Relaxed structures: amorphous C35H30Si21N14 at 2.013 g/cm³

A learned potential made each cell by melting and quenching, and DFT then relaxed it at 0 K.

A cell of the glass, at a fixed density (C45H38N18Si27), relaxed in r2SCAN+rVV10:
128
Lattice="10.9445 0 0 0 10.9445 0 0 0 10.9445" pbc="T T T"
N 3.697 10.306 0.005
C 10.454 2.844 0.06
C 0.892 3.094 0.134
C 9.947 1.549 0.238
C 7.872 6.79 0.314
C 10.811 0.503 0.571
H 8.765 4.034 0.566
C 1.243 6.182 0.613
C 7.803 8.205 0.562
H 10.418 10.432 0.614
H 8.084 0.582 0.705
C 1.649 2.068 0.708
C 1.205 0.754 0.878
H 2.663 2.286 0.98
H 5.811 5.717 1.177
H 7.682 6.167 1.189
H 1.664 9.035 1.18
Si 2.42 10.308 1.219
N 4.715 1.529 1.302
Si 4.787 3.268 1.528
H 8.099 8.585 1.542
C 0.943 6.422 1.86
H 7.836 2.146 2.047
H 10.855 6.439 2.219
H 3.763 5.246 2.319
H 2.472 4.066 2.362
H 6.323 9.638 2.535
C 7.693 3.067 2.609
C 6.301 3.598 2.645
C 3.525 4.212 2.63
H 1.716 6.625 2.598
Si 4.624 0.535 2.822
H 9.922 1.791 2.826
N 3.193 10.465 2.787
H 6.323 4.683 2.853
H 7.039 0.237 3.039
C 6.19 10.498 3.2
C 8.788 3.538 3.305
H 4.442 8.13 3.325
C 10.006 2.743 3.356
H 6.015 7.316 3.366
H 0.928 8.203 3.503
H 2.235 2.004 3.714
C 1.199 1.759 3.951
C 0.275 2.923 3.975
C 5.117 7.541 3.956
C 3.787 4.115 4.105
N 4.522 1.615 4.212
H 4.614 6.595 4.183
Si 2.201 10.047 4.23
C 0.909 0.47 4.252
Si 5.407 3.184 4.343
N 1.54 8.437 4.28
H 10.835 0.234 4.566
C 8.296 6.491 4.633
Si 8.424 4.659 4.744
Si 6.283 9.98 5.014
C 2.891 4.187 5.122
Si 1.07 4.268 5.079
C 8.567 7.588 5.127
N 0.449 5.908 5.298
C 5.486 8.278 5.259
C 6.945 3.719 5.397
N 3.261 10.095 5.612
Si 4.037 0.738 5.74
Si 1.264 7.411 5.677
H 6.171 7.645 5.835
N 7.792 10.264 5.901
N 5.58 0.208 6.111
H 5.021 3.363 6.239
Si 10.09 5.208 6.302
Si 4.016 8.594 6.374
Si 8.775 8.961 6.352
C 7.21 3.001 6.45
N 2.869 7.197 6.494
Si 3.62 3.488 6.67
N 0.348 3.868 6.7
C 10.475 9.459 6.747
N 3.215 1.805 6.82
Si 6.989 0.374 7.034
C 0.326 8.307 6.989
C 7.392 2.136 7.416
Si 10.785 0.073 7.698
N 8.035 8.222 7.812
Si 0.109 2.469 7.914
N 9.791 5.719 7.915
Si 3.051 6.2 7.962
N 3.515 4.461 8.105
H 5.018 1.031 8.329
Si 2.245 1.456 8.265
C 4.834 8.427 8.277
C 1.496 10.746 8.438
H 7.251 2.442 8.453
Si 0.334 4.745 8.526
H 6.73 5.059 8.604
N 6.576 10.621 8.567
Si 0.898 8.069 8.715
Si 9.01 7.084 8.757
Si 6.742 8.915 8.788
C 2.078 9.532 8.788
C 4.318 7.25 8.863
C 5.316 0.246 9.026
C 1.496 6.289 8.97
Si 3.827 9.783 9.285
N 3.352 1.937 9.576
Si 3.263 3.636 9.702
C 6.963 5.102 9.677
C 10.281 8.106 9.708
H 9.105 3.942 9.772
H 9.875 9.117 9.793
H 8.436 0.7 9.929
H 7.327 4.107 9.94
C 7.845 6.282 9.993
C 1.526 4.163 10.226
C 4.534 6.956 10.285
C 1.482 5.669 10.37
Si 4.414 0.914 10.602
C 7.161 9.014 10.633
Si 5.462 5.398 10.729
H 10.44 7.721 10.719
H 7.878 2.122 10.81
C 9.558 3.994 10.758
H 3.566 6.795 10.796
H 5.067 7.758 10.813
C 8.512 1.235 10.883
N 4.511 3.98 10.879
H 10.097 4.939 10.855
H 7.045 10.052 10.94

A cell of the glass, at a fixed density (C44H38N18Si26), relaxed in r2SCAN+rVV10:
126
Lattice="10.8517 0 0 0 10.8517 0 0 0 10.8517" pbc="T T T"
H 7.693 2.021 0.047
C 4.742 2.396 0.1
H 6.179 4.007 0.106
C 8.368 2.865 0.194
N 10.46 5.786 0.161
N 1.026 2.443 0.444
H 9.358 2.436 0.376
C 1.969 8.356 0.535
H 5.483 6.222 0.699
H 7.908 6.654 0.744
C 4.008 10.394 0.98
H 8.072 3.367 1.114
C 8.917 8.865 1.06
H 5.056 10.672 1.051
Si 0.77 9.578 1.348
C 4.403 2.606 1.414
Si 2.707 6.839 1.379
H 7.94 8.738 1.537
C 7.435 6.127 1.573
C 5.97 6.323 1.678
Si 10.074 5.363 1.841
H 4.823 3.466 1.928
C 10.033 8.862 1.908
H 3.557 10.22 1.949
H 3.735 1.96 1.971
H 5.749 7.342 2.025
Si 0.683 2.586 2.061
C 8.237 5.42 2.383
H 5.493 5.64 2.382
N 10.342 3.709 2.457
Si 8.53 0.661 2.714
C 1.515 6.814 2.805
H 7.053 3.698 2.963
C 0.353 6.171 3.078
C 1.507 1.756 3.347
H 5.421 9.803 3.288
Si 1.235 10.812 3.302
C 7.731 4.405 3.477
N 8.193 10.04 3.603
Si 9.596 8.976 3.688
Si 9.283 3.437 3.827
Si 2.549 7.823 3.982
C 5.026 10.56 3.963
N 9.116 1.738 4.074
C 2.62 9.714 4.085
H 6.454 1.351 4.234
H 2.285 3.622 4.194
H 4.455 4.781 4.298
C 3.736 10.598 4.301
C 1.787 2.705 4.543
N 9.26 7.467 4.544
H 5.085 6.415 4.649
C 10.79 10.164 4.584
C 5.96 0.529 4.771
Si 10.501 6.278 4.758
H 3.473 0.597 4.931
C 5.054 5.375 4.996
Si 7.311 10.061 5.096
H 2.531 2.238 5.213
Si 6.782 4.732 5.182
Si 9.751 0.691 5.321
N 10.031 4.362 5.304
H 7.507 2.418 5.543
N 6.823 8.568 5.619
Si 1.406 9.61 5.563
C 1.774 7.762 5.747
Si 0.509 3.169 5.84
Si 8.089 7.542 5.877
H 4.565 5.353 5.976
C 5.511 0.878 6.135
N 7.771 5.831 6.142
C 0.739 6.73 6.233
N 8.45 10.822 6.175
C 6.956 3.031 6.266
H 4.768 9.729 6.307
N 10.626 1.729 6.431
H 1.256 5.815 6.548
H 2.62 7.806 6.459
Si 8.968 4.825 6.838
C 4.855 10.672 6.836
C 5.943 2.022 6.854
N 1.719 10.668 6.88
H 1.175 3.84 6.973
H 2.694 0.004 7.097
N 9.139 8.154 7.164
H 8.682 2.463 7.409
C 8.025 3.339 7.365
Si 8.768 9.836 7.523
Si 0.527 0.782 7.687
Si 10.447 7.201 7.709
H 2.703 5.294 7.8
H 3.392 3.665 7.952
N 9.882 5.574 8.09
H 3.193 8.95 8.122
C 4.454 10.704 8.146
C 5.603 2.043 8.223
N 10.192 10.505 8.26
H 6.398 10.018 8.363
C 3.27 4.628 8.459
H 4.268 5.065 8.585
H 4.844 8.642 8.612
C 4.008 9.346 8.741
C 7.39 9.8 8.71
C 7.545 3.507 8.782
C 4.708 1.079 8.851
N 1.248 1.731 8.941
C 6.231 2.993 9.104
N 0.269 7.941 9.133
Si 10.005 4.706 9.614
Si 10.424 9.534 9.645
Si 1.037 3.325 9.757
C 8.446 3.723 9.806
C 2.576 4.487 9.826
H 3.198 6.534 9.935
C 7.571 9.396 9.992
C 4.228 1.298 10.148
C 5.725 3.233 10.349
C 2.422 5.908 10.422
Si 0.906 6.99 10.439
Si 1.514 0.955 10.5
H 3.248 3.923 10.474
Si 3.285 9.389 10.478
C 8.856 9.15 10.552
H 6.714 9.288 10.668
C 3.245 0.412 10.791
N 0.451 10.504 10.753

A cell of the glass, at a fixed density (C44H38N18Si27), relaxed in r2SCAN+rVV10:
127
Lattice="10.9169 0 0 0 10.9169 0 0 0 10.9169" pbc="T T T"
Si 10.116 3.135 0.03
H 7.099 2.262 0.223
C 9.775 7.662 0.537
Si 2.791 1.467 0.639
H 6.958 4.977 0.643
C 8.037 5.202 0.633
C 0.87 3.572 0.792
H 1.589 6.372 0.835
N 4.354 1.2 0.918
Si 6.648 9.805 0.991
C 2.138 3.15 1.058
H 0.647 4.598 1.131
H 6.036 7.478 1.213
H 10.583 8.016 1.171
C 8.876 4.017 1.268
Si 8.381 6.863 1.485
Si 7.616 2.668 1.552
C 1.959 6.671 1.809
C 6.842 8.008 1.753
Si 3.387 4.251 1.876
C 8.731 1.377 2.135
C 5.088 4.039 2.174
H 1.625 7.643 2.172
C 9.791 0.821 2.389
Si 5.176 1.293 2.384
H 5.43 5.061 2.392
N 6.167 10.714 2.426
C 2.823 5.913 2.509
C 6.089 2.996 2.576
H 8.89 9.099 2.606
C 10.889 0.111 2.845
H 1.719 1.525 2.913
Si 9.402 4.528 3.095
C 1.303 0.56 3.171
C 9.052 6.415 3.189
C 9.754 8.81 3.193
C 6.469 8.021 3.317
C 10.783 9.727 3.332
H 0.304 2.721 3.351
C 9.959 7.537 3.646
N 4.119 1.382 3.735
C 3.345 6.407 3.839
C 1.962 10.529 3.926
C 10.688 3.398 4.026
H 2.873 7.385 4.04
Si 6.389 9.845 4.007
Si 5.147 6.892 4.133
C 1.065 9.433 4.084
C 8.37 3.567 4.326
Si 7.611 6.818 4.336
Si 6.574 3.672 4.356
C 9.426 2.781 4.596
C 0.114 7.335 4.613
Si 3.555 0.061 4.658
C 6.319 5.487 4.747
N 2.636 3.643 4.898
C 1.106 8.362 4.94
H 10.094 5.543 5.023
N 4.828 9.911 4.952
H 9.414 1.823 5.125
Si 3.816 2.397 5.113
N 7.59 10.35 5.05
C 0.094 6.099 5.179
Si 2.856 5.33 5.38
Si 0.985 3.6 5.451
C 5.553 2.782 5.621
H 8.152 7.42 5.583
N 5.077 7.437 5.773
N 3.128 1.074 6.03
C 1.07 5.47 6.04
Si 4.925 8.996 6.398
C 6.178 2.077 6.526
Si 5.609 5.943 6.453
N 0.71 2.339 6.582
Si 7.516 10.574 6.691
C 4.016 5.11 6.8
Si 1.623 8.849 6.766
H 10.674 2.255 6.929
Si 1.772 1.056 7.07
H 8.806 6.106 7.063
N 0.935 10.433 7.132
C 6.858 1.301 7.331
H 9.55 4.517 7.289
N 6.372 9.329 7.339
C 3.425 8.871 7.535
Si 0.295 6.312 7.62
N 0.242 8.073 7.556
C 9.514 5.542 7.674
H 2.52 4.136 7.932
C 3.581 4.401 7.857
N 8.931 10.541 7.85
Si 10.486 9.708 7.953
C 6.279 6.368 8.158
H 2.218 1.354 8.449
H 7.096 5.744 8.52
Si 6.674 8.157 8.497
H 9.137 5.456 8.694
C 7.191 1.654 8.78
H 5.471 3.902 8.791
H 1.082 5.91 8.817
H 5.414 6.093 8.77
H 7.557 2.689 8.867
C 3.639 8.635 8.866
H 4.165 2.739 9.032
C 4.398 3.81 8.956
H 8.507 7.088 9.188
N 8.201 8.053 9.243
Si 8.526 0.514 9.445
H 6.295 1.613 9.409
H 1.582 8.201 9.421
C 4.936 8.632 9.742
N 10.518 9.816 9.717
H 10.055 4.027 9.764
C 2.581 8.2 9.843
H 4.152 4.236 9.939
H 5.261 10.708 9.952
N 9.9 1.482 10.198
H 2.815 7.188 10.193
H 4.948 7.706 10.333
Si 0.214 0.325 10.394
Si 9.12 8.978 10.378
C 5.43 9.74 10.427
H 8.288 5.315 10.488
H 10.209 6.941 10.742
H 2.594 8.859 10.719
N 8.03 10.267 10.788
N 1.733 0.434 10.863

A cell of the glass, at a fixed density (C45H39N17Si27), relaxed in r2SCAN+rVV10:
128
Lattice="10.9146 0 0 0 10.9146 0 0 0 10.9146" pbc="T T T"
H 5.434 5.371 0.243
Si 8.271 6.861 0.199
Si 6.851 10.268 0.194
N 0.617 10.616 0.248
N 5.948 0.924 0.285
N 3.448 10.655 0.35
C 8.791 5.064 0.619
C 5.362 6.384 0.65
N 3.775 2.611 0.843
H 6.86 4.097 0.752
C 9.626 8.079 0.896
H 2.38 5.599 1.04
N 1.842 8.265 0.993
Si 4.394 1.004 1.099
Si 2.022 9.952 1.082
H 9.72 5.079 1.197
N 1.023 2.226 1.328
C 7.629 4.477 1.432
H 4.525 6.354 1.363
C 6.637 6.78 1.408
N 9.149 1.599 1.458
C 10.262 7.473 1.938
H 5.28 8.4 1.886
H 7.935 3.63 2.048
C 7.249 10.071 1.992
Si 2.571 2.496 2.068
C 7.047 5.581 2.288
Si 10.541 2.256 2.375
H 9.776 6.59 2.365
C 6.135 7.914 2.367
Si 8.494 0.372 2.46
Si 1.149 7.65 2.473
H 6.155 5.245 2.831
C 7.045 9.006 2.796
C 3.792 1.138 2.864
C 2.228 10.062 2.933
H 7.778 5.897 3.048
H 2.329 3.535 3.07
H 10.731 4.735 3.13
H 4.614 3.123 3.153
C 1.904 6.204 3.204
H 5.733 7.393 3.247
H 0.61 0.31 3.426
C 10.185 3.815 3.364
C 1.595 9.055 3.568
C 3.18 0.027 3.67
C 4.513 2.153 3.661
C 10.755 1.005 3.757
H 7.515 8.932 3.781
C 9.495 0.182 3.975
C 2.689 5.598 3.984
H 3.944 10.264 4.071
H 9.701 10.056 4.233
H 2.69 0.477 4.543
C 9.416 3.848 4.492
H 1.68 8.945 4.647
H 0.183 1.469 4.691
H 5.611 0.154 4.83
H 10.09 8.498 4.815
C 8.502 0.772 4.95
H 6.288 4.516 4.86
C 3.438 4.939 4.906
C 4.878 2.125 4.966
H 9.345 4.808 5.016
Si 8.431 2.522 5.306
Si 4.983 4.005 5.376
H 0.816 7.072 5.372
C 5.209 0.779 5.638
H 3.678 8.216 5.571
C 9.982 8.052 5.804
C 7.959 10.878 6.034
C 0.066 7.225 6.153
H 5.303 8.245 6.211
C 8.167 9.583 6.226
H 1.303 3.177 6.273
H 7.809 6.377 6.307
H 1.706 9.844 6.288
C 8.661 8.357 6.406
H 1.841 0.676 6.492
C 4.266 8.513 6.453
H 2.902 2.549 6.57
Si 3.033 4.841 6.667
Si 4.096 10.416 6.716
Si 6.635 1.103 6.828
N 7.547 2.637 6.787
C 2.226 10.632 6.837
C 2.121 3.186 7.015
N 4.711 4.438 7.045
C 7.86 7.235 6.998
H 10.175 1.46 7.213
H 6.835 7.557 7.195
N 2.386 6.257 7.473
Si 0.633 6.532 7.76
Si 3.709 7.382 7.909
H 1.938 10.524 7.89
C 9.857 3.98 8.137
C 10.087 5.322 8.209
Si 10.733 2.361 8.261
C 1.627 2.518 8.273
Si 8.087 3.432 8.283
H 9.848 8.842 8.276
C 5.754 0.892 8.423
C 4.753 10.882 8.403
Si 5.546 4.835 8.467
N 7.261 4.904 8.493
Si 8.365 6.28 8.602
N 5.042 6.485 8.706
H 2.558 5.009 8.998
C 0.546 7.766 9.147
C 10.485 8.705 9.156
C 2.213 2.147 9.449
C 3.392 8.284 9.516
N 5.185 3.444 9.587
N 7.809 2.378 9.672
Si 6.143 1.995 9.82
N 10.394 1.769 9.851
Si 4.204 9.893 9.891
C 2.702 4.796 10.049
Si 5.021 7.507 10.13
Si 3.559 3.207 10.188
Si 1.932 7.517 10.386
N 5.769 9.127 10.361
N 8.536 10.601 10.545
Si 8.915 1.41 10.583
H 9.009 4.466 10.648
Si 0.921 1.391 10.694
Si 10.08 9.607 10.736
C 2.284 5.754 10.875

A cell of the glass, at a fixed density (C45H38N18Si27), relaxed in r2SCAN+rVV10:
128
Lattice="10.9445 0 0 0 10.9445 0 0 0 10.9445" pbc="T T T"
H 3.14 2.569 0
C 9.97 4.831 0.045
Si 5.147 9.278 0.04
H 7.594 6.215 0.083
N 0.372 1.325 0.345
N 6.937 9.058 0.26
H 8.459 2.543 0.49
C 5.301 5.356 0.672
H 4.499 0.541 0.87
H 4.299 5.029 0.947
Si 2.366 9.326 0.905
N 0.869 8.605 1.003
H 6.774 0.923 1.177
C 7.56 6.277 1.182
N 4.039 8.673 1.295
Si 10.395 9.392 1.342
C 8.088 2.607 1.516
C 6.22 5.727 1.581
Si 7.543 8.11 1.588
Si 9.121 5.241 1.66
Si 0.912 0.858 1.903
N 2.331 10.778 1.867
C 7.233 1.526 1.95
H 3.54 2.026 2.104
H 1.578 3.227 2.214
N 9.149 8.46 2.158
C 8.354 3.692 2.294
N 10.671 10.732 2.579
Si 4.71 8.519 2.844
C 1.527 2.404 2.94
N 6.436 8.267 2.911
N 10.119 5.916 2.986
C 3.185 1.982 3.141
C 6.955 1.219 3.238
Si 5.472 5.582 3.298
Si 3.044 0.108 3.371
Si 9.764 7.548 3.498
N 4.478 10.099 3.64
C 4.138 6.883 3.685
H 10.445 2.24 3.901
N 5.758 3.985 3.899
C 0.345 2.928 4.039
Si 7.644 3.606 3.998
N 0.242 8.409 4.111
Si 5.806 0.109 4.173
Si 10.507 4.737 4.226
Si 0.227 10.203 4.154
Si 4.462 2.761 4.33
C 7.698 1.812 4.445
H 2.46 3.576 4.389
C 3.026 6.711 4.479
Si 7.053 8.397 4.548
N 1.843 10.767 4.65
N 8.522 7.494 4.779
N 7.083 10.078 4.867
Si 1.494 7.679 5.023
C 8.789 4.623 5.136
N 5.178 1.439 5.217
C 3.107 3.533 5.274
Si 8.275 0.253 5.411
H 5.984 7.799 5.36
C 10.029 10.715 5.524
C 0.802 5.172 5.634
Si 2.695 5.278 5.643
H 8.881 3.905 5.946
Si 0.679 3.251 5.95
Si 6.628 1.941 6.077
Si 8.505 6.256 6.085
Si 2.177 0.609 6.207
C 2.349 2.558 6.25
H 4.781 4.122 6.403
C 5.71 4.455 6.836
C 10.405 10.905 6.821
N 7.657 0.836 6.934
Si 0.636 6.526 6.902
C 6.655 3.508 6.992
C 3.595 0.011 7.084
H 9.486 2.336 7.189
C 5.767 5.846 7.153
C 7.009 6.533 7.223
H 2.717 2.679 7.279
C 10.287 3.078 7.262
C 0.772 0.154 7.376
C 3.246 5.731 7.412
C 4.529 6.518 7.412
C 9.799 6.608 7.475
H 9.621 0.068 7.572
H 7.558 3.747 7.556
C 4.595 7.869 7.59
C 4.601 10.522 7.63
H 3.688 8.452 7.657
H 3.504 4.745 7.82
C 7.046 7.798 7.882
C 5.822 8.542 7.873
C 10.098 4.159 7.972
C 5.767 9.946 8.066
C 1.972 6.19 8.19
C 9.483 7.83 8.295
Si 7.093 0.235 8.474
C 9.924 5.37 8.481
C 8.253 8.347 8.534
H 1.597 5.26 8.642
C 0.897 0.192 8.734
H 10.316 8.232 8.879
H 6.486 1.474 9.024
H 2.202 8.226 8.972
H 1.913 0.317 9.121
C 2.112 7.195 9.319
H 9.482 1.303 9.41
H 2.283 2.843 9.407
H 3.915 3.509 9.664
C 9.846 5.646 9.924
H 2.995 6.985 9.935
H 4.72 8.453 9.868
H 1.245 7.164 9.985
Si 8.092 9.65 9.979
H 4.085 0.394 10.108
Si 10.496 0.422 10.058
C 2.959 3.286 10.142
H 9.504 6.659 10.118
H 2.517 4.202 10.54
H 5.512 5.391 10.545
H 2.661 9.719 10.451
H 5.735 0.757 10.578
C 4.858 0.177 10.848
H 10.305 3.8 10.844
N 9.603 10.059 10.797
H 0.953 2.052 10.881

A cell of the glass, at a fixed density (C44H38N18Si26), relaxed in r2SCAN+rVV10:
126
Lattice="10.8517 0 0 0 10.8517 0 0 0 10.8517" pbc="T T T"
C 8.019 0.427 0.014
Si 3.544 8.448 0.003
H 9.829 6.646 0.125
N 5.178 9.321 0.35
N 8.453 4.385 0.55
Si 5.987 7.538 0.476
N 4.251 6.928 0.553
N 2.254 1.716 0.747
H 9.69 1.512 0.751
N 4.171 3.807 0.811
H 1.238 4.958 0.774
H 0.8 7.062 0.785
C 2.153 9.521 0.813
Si 5.565 2.766 1.011
C 7.489 0.173 1.21
Si 4.178 5.414 1.422
N 4.862 1.21 1.522
H 2.857 10.057 1.476
C 0.544 7.553 1.732
C 1.107 8.944 1.739
Si 5.799 10.569 1.653
N 6.915 7.61 1.817
H 10.297 7.64 1.787
H 8.02 0.589 2.075
Si 3.253 1.52 2.216
Si 8.192 3.998 2.202
N 6.511 3.284 2.421
H 9.045 2.817 2.501
H 0.658 10.791 2.728
C 1.055 6.617 2.828
C 0.626 9.708 2.841
C 3.118 5.439 3.035
C 2.465 6.758 3.097
N 5.888 9.92 3.232
C 3.238 7.892 3.324
Si 6.306 8.206 3.25
N 2.927 0.346 3.547
C 8.701 5.185 3.526
C 0.465 5.551 3.523
Si 4.941 5.751 3.484
C 3.443 3 3.621
C 2.528 4.226 3.612
H 10.226 1.244 3.741
Si 5.439 3.038 3.821
C 4.655 7.526 3.818
C 10.5 9.218 3.781
H 10.383 8.151 3.931
Si 2.363 9.519 3.855
C 9.938 5.472 4.042
C 1.249 4.437 4.118
C 9.58 0.622 4.345
C 9.692 10.082 4.474
N 5.304 1.511 4.639
H 7.939 2.028 4.741
H 10.716 2.827 4.67
C 7.32 7.523 4.715
C 8.328 1.018 4.85
Si 3.531 1.51 4.773
N 5.828 4.759 4.785
Si 5.905 10.701 4.806
Si 7.521 5.62 4.869
C 0.454 3.62 5.139
C 7.602 10.804 5.37
C 8.204 8.201 5.479
C 8.595 9.655 5.457
H 2.28 7.005 5.604
Si 4.512 7.927 5.588
C 2.084 9.236 5.729
N 4.821 9.671 5.785
H 1.106 3.139 5.878
Si 10.085 4.915 5.961
H 1.046 9.419 6.028
C 2.701 7.88 6.127
H 8.782 7.639 6.223
N 8.336 4.992 6.262
N 3.175 1.104 6.412
H 3.819 4.264 6.384
H 9.083 9.831 6.44
Si 5.11 4.976 6.529
Si 3.365 10.233 6.598
N 4.879 6.671 6.796
H 5.716 1.274 6.962
H 10.092 1.953 7.425
N 6.074 4.158 7.711
H 0.993 5.011 7.711
Si 3.405 7.216 7.741
H 1.301 2.136 7.846
C 10.78 5.268 7.753
H 7.155 1.287 7.943
Si 7.756 4.665 7.871
H 10.747 6.353 7.937
C 6.06 1.297 7.993
Si 2.708 1.753 8.005
C 9.619 2.092 8.398
H 2.847 5.991 8.356
C 3.27 9.858 8.434
H 5.747 0.37 8.483
H 3.395 4.06 8.61
H 8.305 6.987 8.551
H 0.444 10.674 8.598
C 8.964 3.448 8.716
Si 5.508 2.864 8.805
H 5.934 7.252 8.918
C 3.634 3.049 8.973
C 3.455 8.599 8.988
C 10.187 4.488 9.074
C 7.812 6.171 9.105
C 3.037 0.289 9.184
C 9.904 1.261 9.44
C 0.06 0.147 9.576
H 3.952 0.574 9.734
C 6.464 6.672 9.689
H 5.811 5.793 9.807
H 7.555 0.063 9.946
C 0.401 3.801 9.903
H 1.905 5.382 10.034
H 10.41 10.126 10.026
N 6.392 2.865 10.345
Si 9.137 5.562 10.281
H 5.427 9.785 10.32
Si 8.134 3.039 10.353
Si 1.753 0.313 10.573
H 10.839 3.04 10.557
C 1.497 4.55 10.626
C 9.084 1.44 10.688
Si 2.788 3.215 10.696
